Relaxed structures from a DFT study of interstitial C at the Σ5 (310)[001] symmetric tilt grain boundary in L12 Al3Sc

They can include metastable forms and reference structures, such as a clean host or a free molecule. Learned potentials proposed many of the starting structures, and made any amorphous part.

A bicrystal and its third vector (Al132CSc44), relaxed in r2SCAN:
177
Lattice="8.1732 0 0 4.0866 12.923 -0.0064 0 -0.0145 29.14" pbc="T T T"
Al 7.151 8.678 0.65
Al 3.064 8.678 0.651
Al 3.064 2.186 0.861
Al 7.151 2.186 0.861
Al 1.021 0.282 1.241
Al 5.108 0.282 1.241
Al 5.107 6.668 1.21
Al 9.195 6.668 1.21
Al 3.064 4.719 1.863
Al 7.151 4.718 1.862
Sc 7.151 11.263 1.942
Sc 11.238 11.265 1.943
Al 5.106 9.308 2.431
Al 9.196 9.308 2.431
Al 1.022 2.925 2.503
Al 5.107 2.925 2.503
Al 3.064 0.92 3.249
Al 7.151 0.92 3.247
Sc 3.064 7.354 3.225
Sc 7.151 7.357 3.216
Al 5.109 11.906 3.844
Al 9.193 11.906 3.844
Al 5.111 5.432 3.861
Al 9.191 5.432 3.861
Sc 3.064 3.524 4.54
Sc 7.151 3.517 4.533
Al 7.151 9.947 4.484
Al 11.238 9.945 4.487
Al 1.022 1.566 5.144
Al 5.106 1.566 5.144
Al 5.106 8.012 5.153
Al 9.196 8.012 5.153
Al 3.064 6.086 5.838
Al 7.151 6.077 5.811
Sc 7.151 12.544 5.778
Sc 11.238 12.546 5.772
Al 5.106 10.593 6.42
Al 9.196 10.593 6.42
Al 5.107 4.151 6.471
Al 9.195 4.151 6.471
Al 3.064 2.203 7.1
Al 7.151 2.199 7.1
Sc 7.151 8.648 7.103
Sc 3.064 8.655 7.132
Al 1.021 0.268 7.717
Al 5.108 0.268 7.717
Al 5.118 6.717 7.767
Al 9.184 6.717 7.767
Al 11.238 11.256 8.334
Sc 3.064 4.777 8.441
Sc 7.151 4.768 8.415
Al 7.151 11.242 8.36
Al 5.125 9.297 9.02
Al 9.177 9.297 9.02
Al 1.021 2.83 9.056
Al 5.107 2.83 9.056
Sc 3.064 0.889 9.653
Sc 7.151 0.873 9.666
Al 7.151 7.334 9.707
Al 3.064 7.343 9.82
Al 5.125 11.907 10.28
Al 9.177 11.907 10.28
Al 5.122 5.411 10.359
Al 9.18 5.411 10.359
Sc 7.151 9.943 10.904
Sc 11.238 10.009 10.876
Al 3.064 3.397 11.013
Al 7.151 3.407 11.004
Al 1.019 1.493 11.644
Al 5.11 1.493 11.644
C 3.064 8 11.791
Al 5.105 8.048 11.789
Al 9.197 8.048 11.789
Sc 7.151 6.001 12.345
Al 7.151 12.497 12.298
Al 11.238 12.479 12.334
Sc 3.064 5.901 12.461
Al 5.142 3.976 12.692
Al 9.16 3.976 12.693
Al 5.141 10.704 12.795
Al 9.161 10.704 12.795
Sc 3.064 2.221 13.795
Sc 7.151 2.196 13.812
Al 1.031 0.173 14.039
Al 5.098 0.173 14.039
Sc 3.064 8.835 14.02
Sc 7.151 8.901 14.142
Al 5.156 6.728 14.254
Al 9.146 6.728 14.254
Al 5.082 4.188 15.228
Al 9.219 4.188 15.228
Al 5.093 10.71 15.429
Al 9.209 10.71 15.429
Al 3.064 6.228 15.769
Al 7.151 6.219 15.835
Al 7.151 12.616 15.836
Al 11.238 12.623 15.817
Al 5.107 8.19 16.444
Al 9.195 8.19 16.444
Sc 1.022 1.63 16.53
Sc 5.106 1.63 16.53
Al 3.064 3.58 17.019
Al 7.151 3.577 17.004
Al 7.151 9.982 17.07
Al 11.238 9.974 17.068
Sc 5.105 5.54 17.784
Sc 9.197 5.54 17.784
Al 5.109 11.974 17.823
Al 9.193 11.974 17.823
Al 3.064 0.989 18.431
Al 7.151 0.984 18.427
Al 3.064 7.467 18.427
Al 7.151 7.469 18.44
Al 1.019 2.946 19.068
Al 5.109 2.946 19.068
Sc 5.104 9.38 19.109
Sc 9.198 9.38 19.109
Al 3.064 4.88 19.72
Al 7.151 4.882 19.723
Al 7.151 11.329 19.726
Al 11.238 11.332 19.723
Sc 1.02 0.348 20.359
Sc 5.109 0.348 20.359
Al 5.108 6.814 20.384
Al 9.194 6.814 20.384
Al 3.064 2.297 21.007
Al 7.151 2.298 21.008
Al 3.064 8.742 21.042
Al 7.151 8.743 21.041
Sc 5.107 4.24 21.681
Sc 9.195 4.24 21.681
Al 5.107 10.69 21.681
Al 9.195 10.69 21.681
Al 3.064 6.176 22.314
Al 7.151 6.175 22.313
Al 7.151 12.627 22.304
Al 11.238 12.627 22.304
Al 1.021 1.65 22.941
Al 5.108 1.65 22.941
Sc 5.108 8.11 22.99
Sc 9.194 8.11 22.99
Al 3.064 3.604 23.615
Al 7.151 3.603 23.614
Al 7.151 10.05 23.636
Al 11.238 10.049 23.635
Sc 5.108 12.003 24.243
Sc 9.194 12.003 24.243
Al 5.109 5.538 24.312
Al 9.193 5.538 24.312
Al 3.064 0.999 24.869
Al 7.151 0.999 24.87
Al 3.064 7.431 24.931
Al 7.151 7.431 24.93
Sc 1.021 2.941 25.479
Sc 5.107 2.941 25.48
Al 5.108 9.458 25.582
Al 9.194 9.458 25.582
Al 7.151 11.376 26.217
Al 11.238 11.377 26.217
Al 3.064 4.836 26.332
Al 7.151 4.835 26.333
Al 1.021 0.419 26.887
Al 5.108 0.419 26.887
Sc 5.108 6.874 26.934
Sc 9.194 6.874 26.934
Al 3.064 8.86 27.256
Al 7.151 8.859 27.256
Al 3.064 2.231 27.358
Al 7.151 2.232 27.357
Sc 5.107 10.666 28.362
Sc 9.195 10.666 28.362
Al 7.151 12.709 28.594
Al 11.238 12.711 28.594
Sc 5.107 3.962 28.716
Sc 9.195 3.962 28.716
Al 3.064 6.094 28.759
Al 7.151 6.095 28.759

A bicrystal and its third vector (Al66CSc22), relaxed in r2SCAN:
89
Lattice="4.0866 0 0 0 12.923 -0.0049 0 -0.0109 29.1484" pbc="T T T"
Al 3.065 8.688 0.654
Al 3.065 2.191 0.861
Al 1.022 0.287 1.234
Al 1.021 6.677 1.21
Al 3.065 4.726 1.859
Sc 3.065 11.274 1.942
Al 1.021 9.314 2.436
Al 1.021 2.935 2.502
Al 3.065 0.927 3.249
Sc 3.065 7.36 3.221
Al 1.021 11.909 3.844
Al 1.021 5.442 3.868
Sc 3.065 3.529 4.535
Al 3.065 9.948 4.485
Al 1.022 1.573 5.143
Al 1.022 8.015 5.156
Al 3.065 6.087 5.836
Sc 3.065 12.547 5.772
Al 1.022 10.591 6.419
Al 1.021 4.157 6.473
Al 3.065 2.206 7.096
Sc 3.065 8.647 7.127
Al 1.021 0.278 7.708
Al 1.022 6.725 7.813
Al 3.065 11.254 8.338
Sc 3.065 4.774 8.429
Al 1.022 9.288 9.025
Al 1.022 2.834 9.054
Sc 3.065 0.886 9.651
Al 3.065 7.338 9.834
Al 1.021 11.923 10.268
Al 1.022 5.4 10.376
Sc 3.065 10.005 10.884
Al 3.065 3.391 11.008
Al 1.022 1.474 11.644
Al 1.021 8.036 11.806
C 3.065 7.994 11.792
Al 3.065 12.503 12.322
Sc 3.065 5.898 12.468
Al 1.022 3.928 12.693
Al 1.021 10.737 12.798
Sc 3.065 2.198 13.819
Sc 3.065 8.837 14.006
Al 1.021 0.173 14.059
Al 1.022 6.721 14.305
Al 1.021 4.184 15.222
Al 1.021 10.708 15.434
Al 3.065 6.22 15.813
Al 3.065 12.633 15.844
Sc 1.021 1.642 16.544
Al 1.021 8.215 16.461
Al 3.065 3.586 17.016
Al 3.065 10.002 17.076
Sc 1.021 5.552 17.783
Al 1.021 11.985 17.831
Al 3.065 0.998 18.441
Al 3.065 7.484 18.434
Al 1.022 2.96 19.076
Sc 1.022 9.397 19.12
Al 3.065 4.894 19.725
Al 3.065 11.348 19.734
Sc 1.021 0.362 20.37
Al 1.022 6.827 20.387
Al 3.065 2.312 21.017
Al 3.065 8.757 21.048
Sc 1.022 4.253 21.687
Al 1.021 10.704 21.688
Al 3.065 6.19 22.316
Al 3.065 12.642 22.313
Al 1.021 1.664 22.951
Sc 1.022 8.125 22.993
Al 3.065 3.618 23.622
Al 3.065 10.062 23.643
Al 1.022 5.553 24.316
Sc 1.022 12.015 24.252
Al 3.065 1.012 24.88
Al 3.065 7.447 24.936
Sc 1.022 2.956 25.489
Al 1.022 9.471 25.589
Al 3.065 11.388 26.225
Al 3.065 4.85 26.339
Al 1.022 0.432 26.895
Sc 1.022 6.886 26.936
Al 3.065 8.869 27.266
Al 3.065 2.247 27.365
Sc 1.022 10.679 28.371
Al 3.065 12.721 28.601
Sc 1.022 3.978 28.721
Al 3.065 6.113 28.765
